Relaxed surfaces of Zr10MnSb5 (I422)

Miller indices refer to the conventional cell with roughly a = 11.2 Å, c = 5.6 Å. A slab's termination, or an adsorbate's site, needn't be the most stable one. Unless it was free, the lattice is the bulk crystal's, which may come from another functional.

A (001) slab (4 Mn, 20 Sb and 40 Zr atoms, net moment 0.5 μB), relaxed in r2SCAN with the first 32 atoms held:
64
Lattice="11.1924 0 0 0 11.1924 0 0 0 24.8003" pbc="T T F"
Zr 2.435 0.865 10.289
Sb 7.421 1.825 10.328
Zr 10.328 2.435 10.289
Sb 1.825 3.771 10.328
Sb 9.367 7.421 10.328
Zr 0.865 8.757 10.289
Sb 3.771 9.367 10.328
Zr 8.757 10.328 10.289
Zr 4.732 3.161 10.368
Zr 8.031 4.732 10.368
Zr 3.161 6.461 10.368
Zr 6.461 8.031 10.368
Sb 0 0 11.723
Zr 5.596 0 11.723
Zr 0 5.596 11.723
Mn 5.596 5.596 11.723
Sb 3.771 1.825 13.117
Zr 6.461 3.161 13.078
Sb 9.367 3.771 13.117
Zr 3.161 4.732 13.078
Zr 8.031 6.461 13.078
Sb 1.825 7.421 13.117
Zr 4.732 8.031 13.078
Sb 7.421 9.367 13.117
Zr 8.757 0.865 13.157
Zr 0.865 2.435 13.157
Zr 10.328 8.757 13.157
Zr 2.435 10.328 13.157
Mn 0 0 14.512
Zr 5.596 0 14.512
Zr 0 5.596 14.512
Sb 5.596 5.596 14.512
Sb 3.756 1.849 7.42
Sb 9.343 3.756 7.42
Sb 1.849 7.437 7.42
Sb 7.437 9.343 7.42
Zr 8.808 0.814 7.765
Zr 0.814 2.385 7.765
Zr 6.446 3.055 7.763
Zr 3.055 4.746 7.763
Zr 8.138 6.446 7.763
Zr 4.746 8.138 7.763
Zr 10.379 8.808 7.765
Zr 2.385 10.379 7.765
Zr 5.596 0 8.733
Zr 0 5.596 8.733
Mn 0 0 8.844
Sb 5.596 5.596 8.86
Zr 2.466 0.788 15.818
Zr 10.404 2.466 15.818
Zr 0.788 8.726 15.818
Zr 8.726 10.404 15.818
Sb 7.48 1.89 15.889
Zr 4.8 3.118 15.86
Sb 1.89 3.713 15.889
Zr 8.075 4.8 15.86
Zr 3.118 6.392 15.86
Sb 9.302 7.48 15.889
Zr 6.392 8.075 15.86
Sb 3.713 9.302 15.889
Zr 5.596 0 17.224
Zr 0 5.596 17.224
Sb 0 0 17.276
Mn 5.596 5.596 17.414

A (211) slab (6 Mn, 30 Sb and 60 Zr atoms), relaxed in r2SCAN with the first 38 atoms held:
96
Lattice="12.5051 0 0 -4.9754 14.9984 0 0 0 25.8813" pbc="T T F"
Zr 2.852 4.646 10.931
Zr 6.617 12.145 10.931
Zr 9.719 4.908 11.225
Zr 0.979 12.407 11.225
Zr 0.168 7.06 11.278
Zr 3.932 14.559 11.278
Sb 0.033 4.132 11.654
Zr 6.286 4.132 11.654
Zr -2.454 11.631 11.654
Sb 3.798 11.631 11.654
Sb 7.297 6.866 11.977
Sb -1.443 14.365 11.977
Zr 6.152 0.662 12.512
Sb 8.541 2.481 12.545
Zr -2.589 8.161 12.512
Sb -0.199 9.98 12.545
Zr 1.447 1.717 12.605
Sb 2.787 7.444 12.625
Zr 5.212 9.216 12.605
Sb 6.552 14.943 12.625
Sb 4.031 3.059 13.192
Sb 7.795 10.558 13.192
Mn -1.211 5.793 13.516
Zr 5.042 5.793 13.516
Zr -3.698 13.292 13.516
Mn 2.554 13.292 13.516
Zr 11.125 2.912 13.945
Zr 2.385 10.411 13.945
Zr 1.573 5.064 13.997
Zr 5.338 12.563 13.997
Zr 8.511 5.232 14.186
Zr -0.229 12.731 14.186
Zr 9.105 0.469 14.656
Zr 0.365 7.969 14.656
Zr 3.467 0.732 14.951
Zr 6.42 2.884 15.003
Zr 7.232 8.231 14.951
Zr -2.32 10.383 15.003
Zr -0.355 1.751 7.786
Zr 3.41 9.25 7.786
Sb 2.461 0.728 7.857
Zr 2.545 3.68 7.945
Sb 6.226 8.227 7.857
Zr 6.31 11.179 7.945
Zr 8.923 0.806 8.049
Zr 0.183 8.305 8.049
Sb 9.748 3.619 8.213
Sb 1.008 11.118 8.213
Sb 2.266 6.635 8.793
Sb 6.031 14.134 8.793
Sb 5.255 4.213 8.907
Zr -0.198 4.908 8.897
Sb -3.485 11.712 8.907
Zr 3.567 12.407 8.897
Zr 7.693 5.902 9.033
Zr -1.047 13.401 9.033
Sb -2.225 7.305 9.459
Sb 1.54 14.804 9.459
Mn 1.232 2.449 9.783
Zr 7.543 2.502 9.808
Mn 4.997 9.948 9.783
Zr -1.197 10.001 9.808
Zr 4.066 1.706 10.18
Zr 7.831 9.205 10.18
Zr 4.869 7.048 10.255
Zr -3.871 14.547 10.255
Zr 10.948 1.915 10.482
Zr 2.208 9.415 10.482
Sb -2.45 7.463 15.313
Sb 1.315 14.962 15.313
Zr 3.778 7.459 15.398
Zr -4.962 14.958 15.398
Sb 1.041 2.699 15.66
Sb 4.806 10.198 15.66
Zr -1.008 5.068 16.215
Zr 2.757 12.567 16.215
Zr 3.679 3.992 16.266
Sb 6.069 5.799 16.257
Zr 7.444 11.491 16.266
Sb -2.672 13.298 16.257
Sb 9.061 3.298 16.494
Sb 0.321 10.797 16.494
Sb 1.532 6.361 16.988
Sb 5.297 13.86 16.988
Zr 11.24 1.614 17.181
Zr 2.5 9.113 17.181
Mn 5.032 1.557 17.263
Mn 8.797 9.056 17.263
Zr 8.648 6.262 17.513
Zr -0.093 13.761 17.513
Zr 7.86 0.727 17.567
Zr -0.88 8.226 17.567
Zr 2.438 1.047 17.667
Zr 6.202 8.546 17.667
Zr 6.493 3.534 18.077
Zr -2.248 11.034 18.077

A (100) slab (2 Mn, 10 Sb and 20 Zr atoms), relaxed in r2SCAN:
32
Lattice="5.5775 0 0 0 11.1924 0 0 0 25.4665" pbc="T T F"
Zr 1.415 4.821 7.735
Zr 4.162 6.372 7.735
Sb 1.398 1.988 8.108
Sb 4.18 9.205 8.108
Zr 4.153 3.209 8.997
Zr 1.425 7.983 8.997
Zr 0 0 9.812
Zr 2.789 0 9.82
Mn 2.789 5.596 9.993
Sb 0 5.596 10.088
Zr 1.476 3.209 10.882
Zr 4.102 7.984 10.882
Sb 4.202 1.822 11.665
Sb 1.376 9.37 11.665
Zr 4.126 4.723 12.448
Zr 1.452 6.47 12.448
Zr 1.337 0.874 13.019
Zr 4.241 10.319 13.019
Sb 1.413 3.775 13.802
Sb 4.165 7.418 13.802
Zr 4.264 2.388 14.585
Zr 1.313 8.804 14.585
Sb 2.789 0 15.379
Mn 0 0 15.473
Zr 0 5.596 15.648
Zr 2.789 5.596 15.656
Zr 1.364 2.386 16.468
Zr 4.214 8.806 16.468
Sb 4.186 3.608 17.359
Sb 1.391 7.584 17.359
Zr 4.204 0.775 17.731
Zr 1.374 10.418 17.731

A (101) slab (6 Mn, 30 Sb and 60 Zr atoms), relaxed in r2SCAN with the first 38 atoms held:
96
Lattice="11.1924 0 0 0 12.5051 0 0 0 29.5123" pbc="T T F"
Zr 3.161 6.083 12.028
Zr 8.757 12.335 12.028
Sb 9.367 5.241 12.492
Sb 3.771 11.494 12.492
Zr 6.461 4.677 12.729
Zr 0.865 10.93 12.729
Sb 0 1.244 12.926
Zr 5.596 1.244 12.926
Zr 0 7.496 12.926
Sb 5.596 7.496 12.926
Zr 0.865 4.063 13.123
Zr 6.461 10.316 13.123
Sb 3.771 3.499 13.36
Sb 9.367 9.752 13.36
Zr 8.757 2.657 13.824
Zr 3.161 8.91 13.824
Zr 2.435 1.11 14.595
Zr 8.031 7.362 14.595
Sb 7.421 0.232 14.988
Sb 1.825 6.485 14.988
Zr 4.732 5.956 15.296
Zr 10.328 12.209 15.296
Mn 0 2.488 15.422
Zr 5.596 2.488 15.422
Zr 0 8.74 15.422
Mn 5.596 8.74 15.422
Zr 10.328 5.272 15.549
Zr 4.732 11.524 15.549
Sb 7.421 4.743 15.856
Sb 1.825 10.996 15.856
Zr 2.435 3.866 16.249
Zr 8.031 10.118 16.249
Zr 8.757 2.318 17.02
Zr 3.161 8.571 17.02
Sb 3.771 1.476 17.484
Sb 9.367 7.729 17.484
Zr 0.865 0.912 17.721
Zr 6.461 7.165 17.721
Sb 9.393 2.741 7.573
Sb 3.797 8.993 7.573
Sb 5.511 4.998 7.842
Sb 11.107 11.251 7.842
Zr 0.006 4.965 7.931
Zr 5.603 11.218 7.931
Zr 6.516 2.221 8.001
Zr 0.92 8.473 8.001
Sb 3.79 1.065 8.348
Zr 0.844 1.564 8.329
Sb 9.386 7.318 8.348
Zr 6.44 7.816 8.329
Zr 8.693 0.136 8.914
Zr 3.097 6.388 8.914
Zr 8.033 4.863 9.463
Zr 2.436 11.115 9.463
Sb 1.797 3.986 10.069
Sb 7.393 10.238 10.069
Zr 4.724 3.439 10.32
Zr 10.32 9.692 10.32
Zr 5.609 0.001 10.409
Mn 5.601 6.219 10.396
Zr 0.013 6.254 10.409
Mn 0.004 12.471 10.396
Zr 10.315 2.798 10.549
Zr 4.718 9.051 10.549
Sb 7.422 2.284 10.899
Sb 1.826 8.537 10.899
Zr 2.433 1.336 11.228
Zr 8.029 7.588 11.228
Sb 0.016 3.737 17.923
Sb 5.612 9.99 17.923
Zr 5.587 3.748 17.964
Zr 11.183 10 17.964
Zr 6.472 0.298 18.095
Zr 0.875 6.551 18.095
Sb 3.793 5.994 18.31
Sb 9.389 12.247 18.31
Zr 8.737 5.119 18.805
Zr 3.141 11.372 18.805
Zr 2.524 3.6 19.541
Zr 8.121 9.852 19.541
Sb 7.41 2.747 20.04
Sb 1.813 9 20.04
Zr 10.342 2.171 20.234
Zr 4.746 8.424 20.234
Zr 4.774 1.406 20.441
Mn 0.058 4.993 20.442
Zr 10.37 7.659 20.441
Mn 5.654 11.246 20.442
Zr 5.437 5.084 20.543
Zr 11.033 11.337 20.543
Sb 1.82 0.969 20.837
Sb 7.416 7.221 20.837
Zr 8.034 0.004 21.021
Zr 2.437 6.257 21.021
Zr 8.92 4.798 21.691
Zr 3.323 11.05 21.691

A (211) slab (6 Mn, 30 Sb and 60 Zr atoms, net moment 0.9 μB), relaxed in r2SCAN with the first 34 atoms held:
96
Lattice="12.5051 0 0 -4.9754 14.9984 0 0 0 26.1758" pbc="T T F"
Zr 1.575 2.175 11.225
Zr 5.34 9.675 11.225
Zr 8.442 2.438 11.52
Zr -0.298 9.937 11.52
Zr -1.11 4.59 11.573
Zr 2.655 12.089 11.573
Zr 5.009 1.662 11.948
Sb 11.261 1.662 11.948
Sb 2.521 9.161 11.948
Zr 8.774 9.161 11.948
Sb 6.02 4.396 12.272
Sb -2.72 11.895 12.272
Sb 7.264 0.011 12.839
Zr 8.639 5.691 12.807
Sb -1.476 7.51 12.839
Zr -0.101 13.19 12.807
Sb 1.51 4.974 12.92
Zr 3.935 6.746 12.899
Sb 5.274 12.473 12.92
Zr 7.699 14.245 12.899
Sb 2.753 0.589 13.487
Sb 6.518 8.088 13.487
Zr 3.765 3.323 13.811
Mn 10.017 3.323 13.811
Mn 1.277 10.822 13.811
Zr 7.53 10.822 13.811
Zr 9.848 0.442 14.239
Zr 1.108 7.941 14.239
Zr 0.296 2.594 14.292
Zr 4.061 10.093 14.292
Zr 7.234 2.762 14.481
Zr -1.507 10.261 14.481
Zr -0.912 5.499 14.951
Zr 2.852 12.998 14.951
Zr -0.912 14.019 7.913
Sb -3.724 13.184 8.008
Sb 4.966 5.769 8.135
Zr 2.147 6.782 8.074
Zr 5.969 14.289 8.082
Zr 1.288 1.151 8.223
Zr 5.08 8.724 8.228
Zr 2.514 13.382 8.23
Zr -1.075 5.845 8.357
Sb 8.496 1.133 8.524
Sb -0.252 8.656 8.516
Sb 4.683 11.702 9.043
Sb 1.011 4.147 9.052
Sb 3.983 1.734 9.173
Zr 11.039 2.439 9.199
Sb 7.754 9.261 9.199
Zr 2.335 9.892 9.179
Zr 6.446 3.428 9.325
Zr -2.291 10.968 9.323
Sb 9.01 4.837 9.755
Sb 0.299 12.249 9.814
Zr 6.248 0.007 10.079
Zr -2.464 7.532 10.111
Mn 3.724 7.455 10.121
Mn 7.457 14.995 10.094
Zr 3.601 4.582 10.536
Zr 6.561 6.743 10.461
Zr 7.358 12.104 10.478
Zr -2.251 14.272 10.539
Zr 0.942 6.936 10.78
Zr 4.716 14.437 10.773
Zr 5.937 5.745 15.239
Zr -2.795 13.221 15.196
Zr 5.192 0.404 15.293
Zr 8.928 7.932 15.302
Sb 8.771 5.01 15.597
Sb 0.04 12.493 15.585
Zr 2.505 4.974 15.692
Zr 6.283 12.471 15.694
Sb 3.501 7.716 15.932
Sb 12.265 0.233 15.954
Zr 2.404 1.499 16.54
Zr 10.215 2.618 16.499
Sb 4.792 3.306 16.545
Zr 6.119 9.005 16.468
Zr 1.471 10.091 16.512
Sb 8.569 10.756 16.603
Sb 7.813 0.828 16.816
Sb -0.951 8.308 16.753
Sb 0.264 3.87 17.263
Sb 4.013 11.373 17.265
Zr 1.232 6.634 17.512
Mn -1.231 14.059 17.523
Zr 5.02 14.111 17.472
Mn 7.535 6.69 17.616
Zr 7.39 3.813 17.79
Zr 10.398 5.71 17.815
Zr -1.324 11.298 17.764
Zr 1.593 13.262 17.849
Zr 4.827 6.046 17.932
Zr -3.839 13.534 17.917
Zr 5.23 1.041 18.354

A (321) slab (8 Mn, 40 Sb and 80 Zr atoms), relaxed in r2SCAN with the first 64 atoms held:
128
Lattice="15.8021 0 0 3.9901 16.3011 0 0 0 24.8476" pbc="T T F"
Sb 1.713 5.809 10.212
Sb 3.708 13.959 10.212
Zr 5.959 3.338 10.389
Mn 13.86 3.338 10.389
Zr 7.954 11.489 10.389
Mn 15.855 11.489 10.389
Zr 11.179 2.192 10.497
Zr 3.646 8.086 10.525
Zr 13.174 10.343 10.497
Zr 5.641 16.236 10.525
Zr 9.154 4.856 10.634
Sb 6.267 6.246 10.625
Zr 11.149 13.007 10.634
Sb 8.262 14.396 10.625
Zr 14.204 0.525 11.082
Zr 11.491 7.628 11.092
Zr 16.199 8.675 11.082
Zr 13.486 15.779 11.092
Sb 3.682 1.866 11.51
Zr 16.541 3.296 11.54
Sb 5.677 10.017 11.51
Zr 18.536 11.447 11.54
Zr 14.628 5.879 11.6
Zr 8.354 8.136 11.571
Zr 16.623 14.03 11.6
Zr 10.349 16.287 11.571
Zr 3.99 4.774 11.746
Sb 11.891 4.774 11.746
Zr 5.985 12.925 11.746
Sb 13.886 12.925 11.746
Sb 8.236 2.304 11.923
Sb 10.231 10.454 11.923
Sb 11.583 0.53 12.925
Sb 13.578 8.681 12.925
Zr 2.021 6.21 13.102
Mn 9.922 6.21 13.102
Zr 4.016 14.361 13.102
Mn 11.917 14.361 13.102
Zr 13.516 2.807 13.238
Zr 7.241 5.064 13.209
Zr 15.511 10.958 13.238
Zr 9.236 13.215 13.209
Sb 0.335 0.967 13.338
Zr 5.217 7.729 13.347
Sb 2.33 9.118 13.338
Zr 7.212 15.879 13.347
Zr 5.559 2.35 13.804
Zr 10.266 3.397 13.794
Zr 7.554 10.5 13.804
Zr 12.261 11.547 13.794
Sb 15.547 4.739 14.222
Sb 17.542 12.889 14.222
Zr 8.696 0.601 14.312
Zr 2.421 2.858 14.284
Zr 12.604 6.169 14.252
Zr 10.691 8.751 14.312
Zr 4.416 11.008 14.284
Zr 14.599 14.319 14.252
Sb 7.954 7.646 14.458
Zr 15.855 7.646 14.458
Sb 9.949 15.797 14.458
Zr 17.85 15.797 14.458
Sb 4.298 5.176 14.635
Sb 6.293 13.326 14.635
Sb 5.369 3.075 7.483
Sb 7.364 11.226 7.483
Mn 2.116 0.365 7.631
Mn 4.111 8.516 7.631
Zr 10.048 0.501 7.873
Sb 10.178 3.438 7.885
Zr 17.227 7.425 7.934
Zr 12.044 8.652 7.873
Sb 12.174 11.588 7.885
Zr 19.222 15.576 7.934
Zr 12.97 2.173 8.102
Zr 7.472 5.132 8.082
Zr 14.966 10.324 8.102
Zr 9.467 13.282 8.082
Zr 4.341 5.776 8.456
Zr 6.336 13.927 8.456
Zr 15.378 4.754 8.599
Zr 17.373 12.905 8.599
Sb 9.561 7.224 8.737
Sb 11.556 15.374 8.737
Zr 4.699 0.456 8.866
Sb 15.871 1.915 8.855
Zr 12.208 5.338 8.927
Zr 6.694 8.606 8.866
Sb 17.866 10.065 8.855
Zr 14.203 13.489 8.927
Zr 7.862 1.969 8.985
Zr 2.789 3.074 8.99
Zr 9.857 10.119 8.985
Zr 4.784 11.224 8.99
Sb 14.302 7.527 9.065
Sb 16.297 15.678 9.065
Sb 7.55 3.546 15.75
Sb 9.545 11.697 15.75
Mn 3.987 0.899 15.932
Zr 11.945 0.881 15.861
Zr 9.688 5.676 15.864
Zr 3.326 7.892 15.864
Mn 5.982 9.049 15.932
Zr 13.94 9.032 15.861
Zr 11.683 13.826 15.864
Zr 5.321 16.043 15.864
Zr 15.128 2.411 16.005
Zr 17.123 10.562 16.005
Sb 12.269 3.765 16.09
Sb 14.264 11.915 16.09
Zr 1.593 5.219 16.402
Zr 6.267 6.333 16.396
Zr 3.588 13.369 16.402
Zr 8.263 14.484 16.396
Zr 14.341 5.867 16.739
Zr 16.336 14.018 16.739
Zr 6.812 0.856 16.833
Zr 4.708 3.315 16.811
Zr 8.807 9.007 16.833
Zr 6.703 11.466 16.811
Zr 9.777 2.404 16.972
Sb 11.613 7.617 16.983
Zr 11.772 10.554 16.972
Sb 13.608 15.768 16.983
Sb 1.984 2.376 17.263
Sb 3.979 10.527 17.263
Sb 16.438 7.922 17.358
Sb 18.433 16.073 17.358

A (110) slab (4 Mn, 20 Sb and 40 Zr atoms), relaxed in r2SCAN:
64
Lattice="5.5775 0 0 0 15.8284 0 0 0 30.8284" pbc="T T F"
Sb 1.389 1.329 7.542
Sb 1.4 6.585 7.542
Zr 0.028 3.958 7.755
Zr 2.761 3.956 7.755
Zr 4.231 1.142 9.046
Zr 4.135 6.772 9.046
Zr 1.412 8.918 9.242
Zr 1.377 14.824 9.242
Sb 1.394 11.871 9.773
Sb 4.183 3.957 10.221
Zr 1.341 2.366 10.407
Zr 1.448 5.548 10.407
Zr 4.088 10.172 10.372
Zr 4.278 13.571 10.372
Mn 0.003 0.006 11.441
Mn 2.786 7.908 11.441
Sb 2.828 0.052 11.47
Sb 5.539 7.862 11.47
Zr 1.406 10.263 12.452
Zr 1.383 13.48 12.452
Zr 4.227 2.324 12.648
Zr 4.139 5.591 12.648
Sb 4.183 11.871 12.777
Sb 1.395 3.957 12.91
Zr 1.359 1.116 13.804
Zr 1.43 6.799 13.804
Zr 4.123 9.005 13.774
Zr 4.243 14.738 13.774
Sb 1.373 9.293 15.345
Zr 0 11.881 15.341
Zr 2.788 11.862 15.341
Sb 1.416 14.45 15.345
Sb 4.204 1.379 15.484
Zr 2.789 3.948 15.488
Zr 0 3.966 15.488
Sb 4.162 6.535 15.484
Zr 4.219 9.03 17.025
Zr 4.148 14.713 17.025
Zr 1.455 1.091 17.055
Zr 1.334 6.823 17.055
Sb 4.183 11.871 17.919
Sb 1.394 3.957 18.052
Zr 1.351 10.238 18.181
Zr 1.438 13.505 18.181
Zr 4.172 2.349 18.377
Zr 4.194 5.565 18.376
Mn 5.575 7.921 19.387
Sb 2.75 7.967 19.358
Sb 0.039 15.776 19.358
Mn 2.791 15.822 19.387
Zr 4.237 10.28 20.421
Zr 4.129 13.463 20.421
Zr 1.489 2.258 20.457
Zr 1.299 5.657 20.456
Sb 1.394 11.871 20.608
Sb 4.183 3.957 21.056
Zr 4.165 1.004 21.586
Zr 4.201 6.91 21.586
Zr 1.346 9.057 21.782
Zr 1.442 14.686 21.782
Zr 2.817 11.87 23.074
Zr 5.549 11.873 23.074
Sb 4.188 9.244 23.286
Sb 4.178 14.499 23.286

A (301) slab (8 Mn, 40 Sb and 80 Zr atoms), relaxed in r2SCAN:
128
Lattice="11.1924 0 0 0 20.1308 0 0 0 27.4731" pbc="T T F"
Mn 0.108 6.137 7.48
Zr 5.225 5.946 7.599
Zr 2.489 4.761 7.698
Zr 2.643 7.788 7.729
Zr 6.646 1.194 8.2
Zr 0.978 11.437 8.242
Sb 7.435 4.177 8.283
Sb 3.778 10.689 8.316
Sb 9.524 0.705 8.372
Sb 1.651 14.397 8.354
Sb 11.132 8.643 8.784
Sb 5.547 18.601 8.819
Zr 10.371 3.673 8.885
Zr 5.584 8.408 9.034
Zr 4.504 13.681 9.037
Zr 8.748 6.861 9.068
Zr 0.209 18.419 9.058
Zr 3.171 16.949 9.189
Zr 3.159 0.211 9.289
Zr 8.761 10.37 9.287
Zr 4.756 3.332 9.437
Zr 10.242 13.5 9.53
Sb 7.359 13.106 9.789
Sb 9.389 16.519 9.826
Sb 1.873 2.985 9.964
Sb 3.749 6.389 10
Zr 0.8 6.062 10.286
Zr 6.351 16.067 10.283
Zr 8.003 19.204 10.423
Zr 0.083 0.723 10.637
Mn 5.611 0.768 10.603
Zr 8.078 2.403 10.647
Zr 2.342 9.217 10.599
Zr 5.6 10.836 10.617
Mn 11.124 10.921 10.611
Zr 2.412 12.492 10.723
Zr 6.484 5.675 10.921
Zr 0.88 15.745 11.028
Sb 7.433 8.661 11.323
Sb 9.372 5.282 11.447
Sb 1.866 18.722 11.415
Sb 3.756 15.344 11.516
Zr 10.365 8.404 11.805
Zr 4.777 18.434 11.83
Zr 3.182 1.417 12.126
Zr 8.697 11.54 12.089
Zr 0.005 3.107 12.209
Sb 5.623 3.108 12.209
Zr 5.581 13.17 12.174
Sb 11.166 13.193 12.242
Zr 8.733 14.892 12.242
Zr 3.138 4.751 12.324
Zr 10.319 17.997 12.436
Zr 4.729 7.94 12.45
Sb 9.391 0.897 12.891
Sb 3.778 10.981 12.946
Sb 7.411 17.692 12.943
Sb 1.819 7.603 13.011
Zr 6.477 0.537 13.394
Zr 0.861 10.633 13.394
Zr 8.058 3.826 13.681
Zr 0.011 5.429 13.742
Mn 5.59 5.417 13.717
Zr 8.014 7.054 13.726
Zr 2.418 13.871 13.746
Zr 5.607 15.496 13.73
Mn 11.187 15.508 13.756
Zr 2.462 17.099 13.792
Zr 0.881 0.257 14.079
Zr 6.457 10.292 14.079
Sb 1.815 3.233 14.53
Sb 9.374 9.944 14.526
Sb 7.415 13.322 14.461
Sb 3.795 20.028 14.582
Zr 4.723 2.928 15.037
Zr 10.325 12.985 15.022
Zr 8.734 16.174 15.149
Zr 3.136 6.033 15.23
Sb 5.57 7.732 15.23
Zr 11.177 7.755 15.298
Sb 0.027 17.817 15.264
Zr 5.601 17.818 15.264
Zr 8.778 19.508 15.346
Zr 3.1 9.385 15.383
Zr 10.373 2.491 15.642
Zr 4.768 12.521 15.667
Sb 9.352 5.581 15.956
Sb 3.776 15.642 16.026
Sb 7.462 2.203 16.057
Sb 1.837 12.264 16.149
Zr 6.476 5.18 16.444
Zr 0.888 15.25 16.551
Zr 8.008 8.433 16.749
Zr 5.679 0.071 16.836
Zr 2.482 18.522 16.826
Mn 0.015 0.026 16.869
Mn 5.528 10.004 16.862
Zr 0.003 10.09 16.855
Zr 7.938 11.708 16.873
Zr 2.407 1.721 17.049
Zr 0.755 4.857 17.19
Zr 6.396 14.862 17.186
Sb 9.345 14.536 17.472
Sb 7.469 17.94 17.508
Sb 3.793 4.406 17.646
Sb 1.762 7.819 17.683
Zr 4.645 7.425 17.943
Zr 10.353 17.592 18.036
Zr 8.755 0.583 18.184
Zr 3.165 10.555 18.185
Zr 8.768 3.976 18.283
Zr 5.804 2.506 18.414
Zr 10.1 7.244 18.435
Zr 11.18 12.517 18.438
Zr 3.151 14.064 18.404
Zr 4.775 17.251 18.587
Sb 11.143 2.324 18.653
Sb 5.536 12.282 18.688
Sb 3.928 0.088 19.101
Sb 7.247 6.528 19.118
Zr 6.574 9.488 19.23
Sb 9.374 10.236 19.156
Sb 1.839 16.748 19.19
Zr 1.05 19.731 19.273
Zr 8.239 13.136 19.743
Zr 8.086 16.163 19.774
Zr 10.822 14.979 19.873
Mn 5.704 14.787 19.992

A (101) slab (6 Mn, 30 Sb and 60 Zr atoms, net moment 2.6 μB), relaxed in r2SCAN with the first 40 atoms held:
96
Lattice="11.1924 0 0 0 12.5051 0 0 0 29.9761" pbc="T T F"
Zr 8.031 5.143 11.721
Zr 2.435 11.396 11.721
Zr 3.161 3.595 12.492
Zr 8.757 9.848 12.492
Sb 9.367 2.753 12.956
Sb 3.771 9.006 12.956
Zr 6.461 2.19 13.193
Zr 0.865 8.442 13.193
Zr 0 5.009 13.39
Sb 5.596 5.009 13.39
Sb 0 11.261 13.39
Zr 5.596 11.261 13.39
Zr 0.865 1.575 13.587
Zr 6.461 7.828 13.587
Sb 3.771 1.011 13.824
Sb 9.367 7.264 13.824
Zr 8.757 0.17 14.288
Zr 3.161 6.422 14.288
Zr 8.031 4.874 15.059
Zr 2.435 11.127 15.059
Sb 1.825 3.997 15.452
Sb 7.421 10.25 15.452
Zr 4.732 3.469 15.759
Zr 10.328 9.721 15.759
Mn 0 0 15.886
Zr 5.596 0 15.886
Zr 0 6.253 15.886
Mn 5.596 6.253 15.886
Zr 10.328 2.784 16.012
Zr 4.732 9.036 16.012
Sb 7.421 2.255 16.32
Sb 1.825 8.508 16.32
Zr 2.435 1.378 16.713
Zr 8.031 7.631 16.713
Zr 3.161 6.083 17.484
Zr 8.757 12.335 17.484
Sb 9.367 5.241 17.948
Sb 3.771 11.494 17.948
Zr 6.461 4.677 18.185
Zr 0.865 10.93 18.185
Zr 8.648 7.405 7.911
Sb 9.4 0.281 8.046
Sb 3.748 6.563 8.07
Sb 11.166 8.839 8.173
Sb 5.491 2.517 8.302
Zr 5.755 8.642 8.319
Zr 0.05 2.479 8.387
Zr 0.821 5.98 8.471
Zr 6.524 12.292 8.475
Sb 9.334 4.739 8.741
Zr 6.39 5.358 8.746
Sb 3.822 11.068 8.823
Zr 0.88 11.627 8.802
Zr 3.095 3.948 9.37
Zr 8.709 10.146 9.368
Zr 8.004 2.373 9.944
Zr 2.411 8.648 9.926
Sb 1.801 1.533 10.543
Sb 7.39 7.759 10.566
Zr 10.332 7.277 10.743
Zr 4.733 0.96 10.786
Mn 5.591 3.738 10.874
Zr 11.18 3.793 10.861
Mn 0.016 10.029 10.863
Zr 5.635 10.015 10.863
Zr 10.314 0.336 11.022
Zr 4.703 6.573 11.044
Sb 1.82 6.058 11.362
Sb 7.424 12.301 11.372
Sb 0.007 1.263 18.392
Sb 5.607 7.509 18.379
Zr 11.181 7.506 18.421
Zr 5.596 1.259 18.454
Zr 0.859 4.074 18.598
Zr 6.472 10.335 18.559
Sb 3.781 3.5 18.748
Sb 9.376 9.742 18.761
Zr 3.14 8.893 19.262
Zr 8.741 2.635 19.358
Zr 2.525 1.124 20.018
Zr 8.098 7.336 20.003
Sb 1.833 6.529 20.489
Sb 7.404 0.263 20.577
Zr 10.314 12.101 20.595
Zr 4.77 5.972 20.719
Zr 10.357 5.256 20.875
Mn 5.631 8.771 20.891
Zr 4.757 11.432 20.902
Mn 0.057 2.497 20.969
Zr 5.349 2.608 21.021
Zr 11.039 8.845 20.992
Sb 7.409 4.674 21.216
Sb 1.803 11.008 21.32
Zr 2.456 3.814 21.48
Zr 7.995 9.995 21.466
Zr 3.306 8.579 22.154
